Relaxed structures from a DFT study of Os on Ni's site at the 1/2⟨110⟩ edge dislocation in Ni (Fm-3m)

They can include metastable forms and reference structures, such as a clean host or a free molecule. Learned potentials proposed many of the starting structures, and made any amorphous part.

The defect in the dipole's cell (Ni743Os, net moment 476.7 μB), relaxed in RPBE with the first 500 atoms held:
744
Lattice="39.1815 0 0 0.065 24.6281 2.177 0 0 8.7077" pbc="T T T"
Ni 5.108 1.244 0.644
Ni 7.734 1.296 0.631
Ni 10.379 1.299 0.629
Ni 13.014 1.258 0.639
Ni 31.193 6.863 0.636
Ni 33.701 6.915 0.635
Ni 36.202 7.001 0.634
Ni 38.684 7.111 0.64
Ni 26.06 0.731 0.725
Ni 28.665 0.705 0.728
Ni 31.269 0.728 0.726
Ni 23.46 0.802 0.715
Ni 33.866 0.796 0.716
Ni 20.858 0.911 0.698
Ni 36.464 0.9 0.699
Ni 18.248 1.038 0.679
Ni 39.068 1.021 0.682
Ni 2.495 1.144 0.663
Ni 15.633 1.165 0.658
Ni 1.95 7.242 0.672
Ni 16.267 7.271 0.694
Ni 4.35 7.377 0.751
Ni 13.881 7.39 0.792
Ni 6.726 7.414 0.866
Ni 9.112 7.386 0.933
Ni 11.504 7.396 0.901
Ni 17.029 3.124 1.344
Ni 3.725 3.226 1.322
Ni 14.4 3.247 1.309
Ni 6.372 3.305 1.284
Ni 9.052 3.316 1.261
Ni 11.738 3.307 1.273
Ni 24.807 2.797 1.403
Ni 27.382 2.752 1.409
Ni 29.956 2.751 1.409
Ni 32.53 2.794 1.404
Ni 22.227 2.881 1.39
Ni 35.106 2.874 1.392
Ni 19.637 2.994 1.37
Ni 37.691 2.981 1.375
Ni 1.107 3.103 1.352
Ni 32.411 8.943 1.363
Ni 34.887 9.013 1.372
Ni 37.35 9.117 1.386
Ni 0.614 9.246 1.412
Ni 34.765 15.207 1.408
Ni 3.046 9.382 1.454
Ni 15.171 9.404 1.471
Ni 5.475 9.473 1.51
Ni 12.743 9.474 1.529
Ni 37.196 15.342 1.452
Ni 0.458 15.472 1.48
Ni 2.919 15.581 1.495
Ni 5.393 15.655 1.505
Ni 7.874 15.692 1.512
Ni 10.355 15.694 1.513
Ni 12.835 15.663 1.506
Ni 7.901 9.487 1.557
Ni 10.321 9.48 1.565
Ni 7.706 5.32 1.839
Ni 10.4 5.315 1.826
Ni 4.979 5.29 1.928
Ni 13.115 5.297 1.888
Ni 18.449 5.08 2.047
Ni 2.304 5.186 2.016
Ni 15.824 5.208 1.991
Ni 26.131 4.813 2.101
Ni 28.675 4.793 2.104
Ni 31.219 4.811 2.102
Ni 23.583 4.872 2.093
Ni 33.765 4.868 2.095
Ni 21.026 4.964 2.076
Ni 36.318 4.956 2.081
Ni 38.884 5.065 2.058
Ni 33.618 11.035 2.101
Ni 36.073 11.129 2.122
Ni 38.519 11.255 2.146
Ni 6.521 23.87 2.143
Ni 9.123 23.899 2.14
Ni 11.729 23.88 2.143
Ni 1.777 11.389 2.175
Ni 4.22 11.498 2.208
Ni 13.998 11.509 2.219
Ni 6.668 11.551 2.242
Ni 35.863 17.345 2.189
Ni 38.304 17.478 2.225
Ni 1.602 17.592 2.234
Ni 4.101 17.68 2.233
Ni 6.608 17.737 2.232
Ni 11.627 17.743 2.233
Ni 9.118 17.758 2.233
Ni 30.05 23.306 2.238
Ni 32.679 23.351 2.227
Ni 35.293 23.446 2.207
Ni 37.903 23.568 2.189
Ni 1.325 23.69 2.171
Ni 16.931 23.709 2.169
Ni 3.924 23.797 2.155
Ni 14.329 23.814 2.152
Ni 9.111 11.559 2.261
Ni 11.552 11.55 2.251
Ni 1.19 1.083 2.85
Ni 16.941 1.103 2.846
Ni 3.801 1.199 2.83
Ni 14.324 1.217 2.825
Ni 6.419 1.277 2.813
Ni 9.055 1.302 2.806
Ni 11.7 1.285 2.81
Ni 29.938 6.85 2.813
Ni 32.447 6.885 2.813
Ni 34.953 6.954 2.812
Ni 37.446 7.053 2.812
Ni 0.732 7.174 2.829
Ni 17.476 7.196 2.843
Ni 34.812 13.142 2.85
Ni 27.362 0.712 2.904
Ni 29.968 0.711 2.905
Ni 24.76 0.761 2.898
Ni 32.568 0.757 2.899
Ni 35.164 0.845 2.885
Ni 22.16 0.853 2.884
Ni 19.554 0.973 2.865
Ni 37.765 0.959 2.868
Ni 3.156 7.313 2.882
Ni 15.07 7.342 2.914
Ni 37.253 13.266 2.881
Ni 0.512 13.399 2.909
Ni 2.961 13.516 2.931
Ni 5.305 19.762 2.947
Ni 7.85 19.805 2.942
Ni 10.393 19.809 2.942
Ni 12.938 19.773 2.947
Ni 5.539 7.412 2.986
Ni 12.693 7.405 3.028
Ni 5.42 13.593 2.951
Ni 7.882 13.627 2.967
Ni 10.342 13.628 2.97
Ni 12.802 13.6 2.956
Ni 36.792 19.465 3.01
Ni 0.195 19.583 2.977
Ni 2.755 19.685 2.958
Ni 7.917 7.398 3.088
Ni 10.31 7.385 3.107
Ni 34.149 19.347 3.078
Ni 7.709 3.316 3.446
Ni 10.396 3.313 3.439
Ni 38.988 3.041 3.541
Ni 18.335 3.058 3.535
Ni 2.413 3.166 3.515
Ni 15.718 3.189 3.505
Ni 5.044 3.275 3.48
Ni 13.074 3.287 3.467
Ni 33.65 8.973 3.544
Ni 28.669 2.746 3.586
Ni 23.518 2.835 3.574
Ni 26.095 2.769 3.584
Ni 31.243 2.767 3.585
Ni 33.817 2.83 3.576
Ni 20.934 2.935 3.558
Ni 36.397 2.925 3.561
Ni 36.121 9.061 3.555
Ni 38.576 9.179 3.574
Ni 1.832 9.315 3.608
Ni 35.98 15.273 3.609
Ni 38.416 15.409 3.645
Ni 3.975 21.765 3.647
Ni 6.55 21.832 3.638
Ni 11.697 21.841 3.638
Ni 14.274 21.78 3.647
Ni 9.123 21.859 3.636
Ni 4.26 9.437 3.658
Ni 13.957 9.45 3.677
Ni 6.689 9.487 3.714
Ni 9.111 9.482 3.743
Ni 11.531 9.481 3.729
Ni 1.686 15.53 3.666
Ni 4.155 15.623 3.677
Ni 6.633 15.678 3.686
Ni 9.115 15.697 3.69
Ni 11.595 15.683 3.687
Ni 32.739 21.32 3.747
Ni 35.373 21.423 3.711
Ni 37.983 21.548 3.684
Ni 1.394 21.666 3.663
Ni 9.055 5.318 4.001
Ni 11.751 5.312 4.023
Ni 6.346 5.315 4.052
Ni 14.48 5.262 4.12
Ni 19.742 5.019 4.241
Ni 37.598 5.008 4.248
Ni 0.997 5.125 4.218
Ni 17.145 5.144 4.201
Ni 3.63 5.245 4.156
Ni 24.858 4.838 4.275
Ni 27.404 4.798 4.28
Ni 29.947 4.797 4.28
Ni 32.491 4.835 4.277
Ni 22.306 4.915 4.263
Ni 35.04 4.909 4.266
Ni 34.847 11.077 4.288
Ni 37.297 11.19 4.31
Ni 0.557 11.322 4.337
Ni 34.66 17.274 4.329
Ni 2.625 23.747 4.339
Ni 5.222 23.839 4.325
Ni 15.63 23.765 4.337
Ni 7.821 23.89 4.318
Ni 10.426 23.895 4.318
Ni 13.029 23.852 4.323
Ni 2.998 11.449 4.368
Ni 5.444 11.532 4.402
Ni 12.774 11.536 4.413
Ni 7.89 11.559 4.431
Ni 10.331 11.557 4.436
Ni 37.078 17.414 4.389
Ni 0.359 17.538 4.409
Ni 2.849 17.64 4.411
Ni 5.354 17.713 4.409
Ni 12.881 17.723 4.41
Ni 7.863 17.752 4.409
Ni 10.373 17.755 4.41
Ni 31.367 23.322 4.411
Ni 33.986 23.393 4.394
Ni 36.598 23.506 4.375
Ni 18.234 23.647 4.355
Ni 39.206 23.63 4.357
Ni 18.248 1.038 5.032
Ni 39.068 1.021 5.036
Ni 2.495 1.144 5.017
Ni 5.109 1.244 4.998
Ni 15.633 1.165 5.012
Ni 7.734 1.296 4.985
Ni 10.379 1.299 4.983
Ni 13.014 1.258 4.993
Ni 31.193 6.863 4.99
Ni 33.701 6.915 4.989
Ni 36.202 7.001 4.988
Ni 38.684 7.111 4.994
Ni 1.95 7.242 5.026
Ni 16.267 7.271 5.048
Ni 36.033 13.2 5.043
Ni 26.06 0.731 5.079
Ni 28.665 0.706 5.082
Ni 31.269 0.728 5.08
Ni 23.46 0.802 5.069
Ni 33.866 0.796 5.069
Ni 20.858 0.911 5.052
Ni 36.464 0.9 5.053
Ni 4.35 7.376 5.105
Ni 13.881 7.39 5.146
Ni 38.473 13.333 5.073
Ni 1.735 13.461 5.097
Ni 4.189 13.56 5.118
Ni 6.651 13.615 5.137
Ni 9.112 13.63 5.148
Ni 11.572 13.618 5.142
Ni 1.477 19.636 5.143
Ni 4.031 19.727 5.128
Ni 14.212 19.741 5.128
Ni 6.578 19.788 5.12
Ni 9.122 19.812 5.119
Ni 11.665 19.796 5.121
Ni 6.726 7.414 5.22
Ni 35.48 19.403 5.214
Ni 38.089 19.525 5.168
Ni 9.112 7.386 5.287
Ni 11.504 7.395 5.255
Ni 6.372 3.305 5.638
Ni 9.051 3.316 5.615
Ni 11.738 3.307 5.626
Ni 22.227 2.881 5.744
Ni 35.106 2.874 5.746
Ni 19.637 2.994 5.724
Ni 37.691 2.981 5.728
Ni 1.107 3.103 5.706
Ni 17.029 3.124 5.698
Ni 3.725 3.226 5.675
Ni 14.4 3.247 5.663
Ni 32.411 8.943 5.716
Ni 34.887 9.013 5.726
Ni 37.35 9.117 5.739
Ni 24.807 2.797 5.757
Ni 27.382 2.752 5.762
Ni 29.956 2.751 5.763
Ni 32.53 2.794 5.758
Ni 0.614 9.246 5.765
Ni 3.046 9.382 5.808
Ni 15.171 9.404 5.825
Ni 34.765 15.207 5.761
Ni 37.196 15.342 5.806
Ni 0.458 15.472 5.834
Ni 2.919 15.581 5.849
Ni 0.1 21.609 5.85
Ni 2.686 21.719 5.832
Ni 15.564 21.736 5.831
Ni 5.263 21.803 5.819
Ni 12.985 21.815 5.818
Ni 7.837 21.851 5.813
Ni 10.41 21.855 5.814
Ni 5.475 9.473 5.864
Ni 7.901 9.487 5.911
Ni 10.321 9.48 5.919
Ni 12.743 9.474 5.883
Ni 5.393 15.655 5.858
Ni 7.874 15.692 5.866
Ni 10.355 15.694 5.867
Ni 12.835 15.663 5.86
Ni 34.06 21.365 5.905
Ni 36.681 21.485 5.874
Ni 7.706 5.32 6.193
Ni 10.4 5.315 6.18
Ni 13.115 5.297 6.241
Ni 15.824 5.208 6.345
Ni 4.98 5.29 6.282
Ni 23.583 4.872 6.447
Ni 33.765 4.868 6.449
Ni 21.026 4.964 6.43
Ni 36.318 4.956 6.435
Ni 18.449 5.08 6.401
Ni 38.884 5.065 6.412
Ni 2.304 5.186 6.37
Ni 26.131 4.813 6.455
Ni 28.675 4.793 6.458
Ni 31.219 4.811 6.456
Ni 33.618 11.035 6.455
Ni 36.073 11.129 6.476
Ni 38.519 11.255 6.5
Ni 1.777 11.389 6.529
Ni 35.863 17.345 6.543
Ni 37.903 23.568 6.542
Ni 1.325 23.69 6.525
Ni 16.931 23.709 6.523
Ni 3.924 23.797 6.508
Ni 14.329 23.814 6.506
Ni 6.521 23.87 6.497
Ni 9.123 23.899 6.494
Ni 11.729 23.88 6.496
Ni 4.22 11.498 6.562
Ni 13.998 11.509 6.572
Ni 6.668 11.551 6.596
Ni 9.111 11.559 6.614
Ni 11.552 11.55 6.605
Ni 38.304 17.478 6.579
Ni 1.602 17.592 6.588
Ni 4.101 17.68 6.587
Ni 6.608 17.737 6.586
Ni 11.627 17.743 6.587
Ni 9.118 17.758 6.587
Ni 30.05 23.306 6.592
Ni 32.679 23.351 6.581
Ni 35.293 23.446 6.561
Ni 35.164 0.845 7.239
Ni 22.16 0.853 7.238
Ni 19.554 0.973 7.219
Ni 37.765 0.959 7.222
Ni 1.19 1.083 7.204
Ni 16.941 1.103 7.2
Ni 3.801 1.199 7.184
Ni 14.324 1.217 7.179
Ni 6.419 1.277 7.167
Ni 9.056 1.302 7.16
Ni 11.699 1.285 7.164
Ni 29.938 6.85 7.167
Ni 32.447 6.885 7.167
Ni 34.953 6.954 7.166
Ni 37.446 7.053 7.167
Ni 0.732 7.174 7.183
Ni 17.476 7.196 7.197
Ni 3.156 7.313 7.236
Ni 34.812 13.142 7.204
Ni 37.253 13.266 7.235
Ni 27.362 0.712 7.258
Ni 29.968 0.711 7.259
Ni 24.76 0.761 7.252
Ni 32.568 0.757 7.253
Ni 15.07 7.342 7.268
Ni 5.539 7.412 7.34
Ni 0.512 13.399 7.263
Ni 2.961 13.516 7.285
Ni 5.42 13.593 7.305
Ni 7.882 13.627 7.321
Ni 10.342 13.628 7.324
Ni 12.802 13.6 7.31
Ni 0.195 19.583 7.331
Ni 2.755 19.685 7.312
Ni 5.305 19.762 7.3
Ni 7.85 19.805 7.296
Ni 10.393 19.809 7.296
Ni 12.938 19.773 7.301
Ni 7.917 7.398 7.442
Ni 12.694 7.405 7.382
Ni 34.149 19.347 7.432
Ni 36.792 19.465 7.364
Ni 10.31 7.385 7.461
Ni 5.044 3.275 7.834
Ni 7.709 3.316 7.8
Ni 10.396 3.314 7.793
Ni 13.074 3.287 7.821
Ni 28.669 2.746 7.94
Ni 23.518 2.835 7.928
Ni 26.095 2.769 7.938
Ni 31.243 2.767 7.939
Ni 33.817 2.83 7.93
Ni 20.934 2.935 7.912
Ni 36.397 2.925 7.915
Ni 38.988 3.041 7.895
Ni 18.335 3.058 7.889
Ni 2.413 3.167 7.869
Ni 15.718 3.19 7.859
Ni 33.65 8.973 7.898
Ni 36.121 9.061 7.909
Ni 38.576 9.179 7.928
Ni 1.832 9.315 7.962
Ni 4.26 9.437 8.012
Ni 13.957 9.45 8.031
Ni 35.98 15.273 7.963
Ni 38.416 15.409 7.999
Ni 1.686 15.53 8.02
Ni 4.155 15.623 8.031
Ni 6.633 15.678 8.04
Ni 9.115 15.697 8.045
Ni 11.595 15.683 8.042
Ni 37.984 21.548 8.038
Ni 1.394 21.666 8.017
Ni 3.975 21.765 8.001
Ni 6.55 21.832 7.992
Ni 11.697 21.841 7.992
Ni 14.274 21.78 8.001
Ni 9.123 21.859 7.99
Ni 6.689 9.487 8.068
Ni 9.111 9.482 8.098
Ni 11.531 9.481 8.083
Ni 32.739 21.32 8.101
Ni 35.373 21.423 8.065
Ni 6.346 5.315 8.406
Ni 9.054 5.318 8.355
Ni 11.751 5.312 8.377
Ni 3.63 5.245 8.51
Ni 14.48 5.262 8.474
Ni 24.858 4.838 8.629
Ni 27.404 4.798 8.634
Ni 29.947 4.797 8.635
Ni 32.491 4.835 8.631
Ni 22.306 4.915 8.617
Ni 35.04 4.909 8.62
Ni 19.742 5.019 8.595
Ni 37.598 5.008 8.602
Ni 0.997 5.125 8.572
Ni 17.145 5.144 8.556
Ni 34.847 11.077 8.642
Ni 37.297 11.19 8.664
Ni 0.557 11.322 8.691
Ni 2.998 11.449 8.722
Ni 34.66 17.274 8.683
Ni 37.078 17.414 8.743
Ni 33.986 23.393 8.749
Ni 36.598 23.506 8.729
Ni 18.234 23.647 8.709
Ni 39.206 23.63 8.711
Ni 2.625 23.747 8.694
Ni 5.222 23.839 8.679
Ni 15.63 23.765 8.691
Ni 7.821 23.89 8.672
Ni 10.426 23.895 8.672
Ni 13.029 23.852 8.677
Ni 5.444 11.532 8.757
Ni 12.774 11.536 8.767
Ni 7.89 11.559 8.785
Ni 10.331 11.557 8.79
Ni 0.359 17.538 8.763
Ni 2.85 17.64 8.765
Ni 5.354 17.713 8.763
Ni 12.881 17.723 8.764
Ni 7.863 17.752 8.763
Ni 10.373 17.755 8.764
Ni 31.367 23.322 8.765
Ni 36.033 13.2 9.397
Ni 38.473 13.333 9.427
Ni 1.735 13.461 9.452
Ni 4.189 13.56 9.472
Ni 6.651 13.615 9.491
Ni 9.112 13.63 9.502
Ni 11.572 13.618 9.496
Ni 38.089 19.525 9.522
Ni 1.477 19.636 9.497
Ni 4.031 19.727 9.482
Ni 14.212 19.741 9.482
Ni 6.578 19.788 9.475
Ni 9.121 19.812 9.473
Ni 11.665 19.796 9.475
Ni 35.48 19.403 9.569
Ni 36.681 21.485 10.228
Ni 0.1 21.609 10.204
Ni 2.686 21.719 10.186
Ni 15.564 21.736 10.185
Ni 5.263 21.803 10.173
Ni 12.985 21.815 10.173
Ni 7.837 21.851 10.168
Ni 10.41 21.855 10.168
Ni 34.06 21.365 10.259
Ni 28.683 6.846 0.636
Ni 23.667 6.919 0.637
Ni 26.174 6.864 0.637
Ni 21.171 7.008 0.637
Ni 18.698 7.127 0.649
Ni 24.97 8.945 1.366
Ni 27.45 8.911 1.357
Ni 29.93 8.911 1.356
Ni 22.498 9.018 1.377
Ni 20.039 9.13 1.393
Ni 17.599 9.268 1.423
Ni 25.082 15.135 1.367
Ni 32.34 15.127 1.352
Ni 22.631 15.22 1.414
Ni 20.199 15.357 1.449
Ni 17.761 15.49 1.478
Ni 15.304 15.595 1.496
Ni 28.711 17.221 1.935
Ni 26.323 17.202 1.989
Ni 31.097 17.195 1.989
Ni 23.775 11.031 2.112
Ni 26.235 10.987 2.086
Ni 28.696 10.974 2.075
Ni 31.156 10.986 2.083
Ni 21.322 11.138 2.127
Ni 23.939 17.24 2.099
Ni 33.47 17.217 2.102
Ni 18.879 11.272 2.151
Ni 16.44 11.409 2.182
Ni 21.54 17.358 2.182
Ni 19.103 17.495 2.223
Ni 16.629 17.609 2.233
Ni 14.132 17.694 2.234
Ni 27.405 23.309 2.237
Ni 24.773 23.358 2.227
Ni 22.152 23.458 2.208
Ni 19.538 23.584 2.188
Ni 24.92 6.886 2.814
Ni 27.428 6.851 2.813
Ni 22.417 6.959 2.813
Ni 19.93 7.064 2.817
Ni 27.482 13.048 2.792
Ni 29.922 13.045 2.789
Ni 25.037 13.07 2.82
Ni 32.366 13.067 2.815
Ni 22.586 13.15 2.854
Ni 20.145 13.279 2.883
Ni 17.706 13.417 2.91
Ni 15.258 13.531 2.934
Ni 20.639 19.48 3.017
Ni 18.049 19.6 2.98
Ni 15.488 19.702 2.958
Ni 23.294 19.363 3.091
Ni 26.019 19.296 3.186
Ni 28.722 19.289 3.22
Ni 31.425 19.288 3.183
Ni 26.21 8.923 3.538
Ni 28.69 8.907 3.532
Ni 31.171 8.922 3.535
Ni 26.296 15.123 3.506
Ni 28.708 15.123 3.481
Ni 31.126 15.117 3.503
Ni 23.733 8.972 3.551
Ni 21.266 9.069 3.56
Ni 18.816 9.196 3.582
Ni 16.384 9.34 3.622
Ni 23.854 15.164 3.554
Ni 33.553 15.156 3.557
Ni 21.411 15.283 3.603
Ni 18.985 15.424 3.642
Ni 16.536 15.546 3.665
Ni 14.07 15.634 3.678
Ni 24.708 21.331 3.748
Ni 22.065 21.435 3.714
Ni 19.45 21.564 3.687
Ni 16.856 21.684 3.663
Ni 27.382 21.294 3.779
Ni 30.068 21.289 3.779
Ni 27.511 17.218 4.124
Ni 29.904 17.212 4.127
Ni 25.127 17.201 4.208
Ni 32.282 17.19 4.22
Ni 25.006 11.007 4.273
Ni 27.467 10.976 4.255
Ni 29.926 10.976 4.254
Ni 32.388 11.005 4.268
Ni 22.546 11.082 4.293
Ni 20.097 11.201 4.314
Ni 17.659 11.342 4.342
Ni 22.743 17.281 4.313
Ni 15.22 11.466 4.377
Ni 20.329 17.425 4.382
Ni 17.871 17.554 4.407
Ni 15.383 17.655 4.41
Ni 26.086 23.328 4.41
Ni 28.728 23.303 4.416
Ni 23.462 23.402 4.394
Ni 20.845 23.518 4.375
Ni 28.683 6.846 4.99
Ni 23.667 6.918 4.991
Ni 26.174 6.863 4.99
Ni 21.171 7.007 4.99
Ni 18.698 7.126 5.003
Ni 28.704 13.044 4.962
Ni 23.811 13.094 5.001
Ni 26.262 13.053 4.977
Ni 31.144 13.05 4.976
Ni 33.59 13.096 5.009
Ni 21.362 13.205 5.041
Ni 18.924 13.347 5.073
Ni 16.483 13.478 5.099
Ni 14.03 13.571 5.122
Ni 16.767 19.654 5.145
Ni 21.96 19.415 5.222
Ni 19.341 19.54 5.173
Ni 24.669 19.329 5.314
Ni 32.792 19.306 5.309
Ni 27.379 19.295 5.389
Ni 30.069 19.286 5.389
Ni 24.971 8.944 5.72
Ni 27.452 8.906 5.709
Ni 29.931 8.91 5.71
Ni 22.497 9.018 5.731
Ni 20.036 9.124 5.745
Ni 25.076 15.136 5.693
Ni 27.502 15.124 5.666
Ni 29.918 15.118 5.663
Ni 32.339 15.126 5.704
Ni 22.626 15.213 5.742
Ni 17.598 9.267 5.777
Ni 20.196 15.353 5.803
Ni 17.76 15.488 5.832
Ni 15.304 15.595 5.848
Ni 26.045 21.31 5.945
Ni 31.409 21.296 5.942
Ni 23.384 21.375 5.906
Ni 20.757 21.497 5.875
Ni 18.152 21.626 5.851
Ni 28.727 21.291 5.962
Ni 26.322 17.224 6.327
Ni 28.709 17.22 6.289
Ni 31.096 17.195 6.342
Ni 26.241 10.977 6.436
Ni 28.697 10.972 6.428
Ni 31.157 10.985 6.437
Ni 23.931 17.24 6.435
Ni 23.775 11.037 6.459
Ni 21.315 11.125 6.476
Ni 18.877 11.27 6.504
Ni 16.44 11.409 6.536
Ni 33.47 17.216 6.456
Ni 21.533 17.363 6.529
Ni 19.539 23.583 6.542
Ni 19.102 17.492 6.577
Ni 16.628 17.608 6.587
Ni 14.132 17.694 6.587
Ni 27.406 23.311 6.593
Ni 24.772 23.358 6.58
Ni 22.153 23.456 6.561
Ni 27.487 13.043 7.143
Ni 29.925 13.044 7.143
Ni 24.92 6.886 7.168
Ni 27.428 6.85 7.167
Ni 22.417 6.959 7.167
Ni 19.93 7.063 7.171
Ni 22.578 13.139 7.201
Ni 25.042 13.063 7.168
Ni 32.368 13.066 7.169
Ni 20.139 13.273 7.234
Ni 17.704 13.416 7.264
Ni 15.257 13.53 7.288
Ni 18.05 19.6 7.334
Ni 15.488 19.702 7.312
Ni 23.291 19.369 7.439
Ni 20.642 19.48 7.372
Ni 26.02 19.305 7.541
Ni 31.426 19.288 7.537
Ni 28.722 19.289 7.576
Ni 28.725 15.121 7.834
Ni 26.21 8.922 7.891
Ni 28.69 8.906 7.886
Ni 31.171 8.922 7.89
Ni 23.733 8.975 7.902
Ni 21.266 9.069 7.914
Ni 18.817 9.196 7.936
Ni 26.312 15.123 7.855
Ni 31.135 15.117 7.857
Os 23.857 15.175 7.909
Ni 33.554 15.156 7.911
Ni 16.384 9.34 7.976
Ni 21.396 15.284 7.959
Ni 18.968 15.426 7.997
Ni 16.528 15.547 8.019
Ni 14.069 15.634 8.032
Ni 19.451 21.564 8.039
Ni 16.856 21.684 8.017
Ni 24.707 21.333 8.103
Ni 27.383 21.294 8.135
Ni 30.07 21.289 8.133
Ni 22.066 21.437 8.068
Ni 27.521 17.216 8.476
Ni 29.909 17.212 8.48
Ni 25.005 11.005 8.626
Ni 27.466 10.975 8.608
Ni 29.927 10.975 8.608
Ni 32.388 11.004 8.622
Ni 22.547 11.08 8.647
Ni 25.15 17.221 8.576
Ni 32.284 17.191 8.575
Ni 20.099 11.201 8.668
Ni 17.659 11.342 8.697
Ni 15.22 11.466 8.731
Ni 22.735 17.3 8.676
Ni 20.323 17.43 8.74
Ni 23.462 23.403 8.749
Ni 20.845 23.52 8.728
Ni 17.868 17.555 8.762
Ni 15.381 17.656 8.765
Ni 26.086 23.327 8.764
Ni 28.728 23.303 8.771
Ni 26.269 13.045 9.338
Ni 28.705 13.044 9.316
Ni 31.145 13.05 9.331
Ni 23.811 13.097 9.371
Ni 33.59 13.096 9.364
Ni 21.356 13.202 9.405
Ni 18.925 13.35 9.427
Ni 16.483 13.479 9.453
Ni 14.031 13.571 9.476
Ni 19.339 19.543 9.526
Ni 16.766 19.654 9.499
Ni 21.952 19.432 9.585
Ni 24.644 19.325 9.67
Ni 27.371 19.289 9.744
Ni 30.069 19.286 9.743
Ni 32.792 19.307 9.663
Ni 27.506 15.121 10.018
Ni 29.919 15.119 10.017
Ni 20.751 21.504 10.231
Ni 18.151 21.627 10.205
Ni 26.04 21.302 10.297
Ni 28.725 21.289 10.315
Ni 31.408 21.296 10.296
Ni 23.381 21.381 10.263
